Relaxed point defects in CaMnSi2O6 (C2/c)

Each is one defect in a periodic cell, named by the atoms that it adds and removes. Nearby atoms may have rearranged, and its site needn't be the most stable one. Unless it was free, the lattice is the bulk crystal's, which may come from another functional.

One interstitial O atom (Ca6Mn6O37Si12, net moment 2 μB), relaxed in r2SCAN+U with the lattice free:
61
Lattice="0.0434 -9.0569 0.068 -6.3962 13.5769 5.0486 -14.8664 13.6557 -0.0989" pbc="T T T"
O -1.432 -0.145 0.018
O -6.54 4.434 0.03
O -11.181 8.791 0.191
O -4.476 2.569 0.746
O -13.835 8.469 0.733
O -3.895 -0.827 0.8
O -8.996 3.754 0.81
O -13.87 11.387 0.807
O -8.672 6.827 0.901
Ca -15.039 15.558 1.146
Si -2.346 -0.878 1.214
Mn -5.37 0.996 1.194
Si -7.453 3.727 1.228
Ca -5.217 6.301 1.231
Si -12.28 8.271 1.211
Mn -15.182 10.041 1.239
Ca -10.283 10.749 1.169
Si -3.15 3.525 1.326
Mn -10.287 5.417 1.318
Si -8.099 8.26 1.273
Si -13.161 12.758 1.269
O -16.599 11.36 1.516
O -6.955 2.281 1.691
O -11.975 6.761 1.711
O -6.517 8.413 1.654
O -16.379 8.707 1.672
O -11.631 12.683 1.716
O -2.466 2.04 1.781
O -9.02 8.873 2.508
O -14.054 13.485 2.466
O -4.058 4.262 2.574
O -7.139 4.682 2.589
O -12.109 9.216 2.629
O -17.025 13.53 2.6
O -4.597 1.006 3.028
Si -17.837 14.904 3.033
O -14.582 10.021 3.285
O -9.6 5.42 3.392
O -4.558 6.649 3.427
O -14.484 15.838 3.4
O -9.485 11.205 3.453
Ca -10.972 7.339 3.712
Ca -6.042 2.762 3.801
Si -8.045 5.397 3.803
Mn -5.859 8.261 3.779
Si -13.061 9.94 3.793
Mn -10.916 12.703 3.768
Si -13.853 14.445 3.828
Mn -15.929 17.349 3.761
Si -18.78 18.925 3.8
Si -8.811 9.83 3.872
Ca -16.095 11.899 3.942
O -7.392 6.788 4.219
O -17.387 15.838 4.233
O -7.25 9.888 4.284
O -12.397 11.305 4.264
O -12.31 14.437 4.331
O -17.264 18.998 4.306
O -9.698 9.04 5.042
O -14.745 13.734 5.037
O -19.721 18.226 5.001
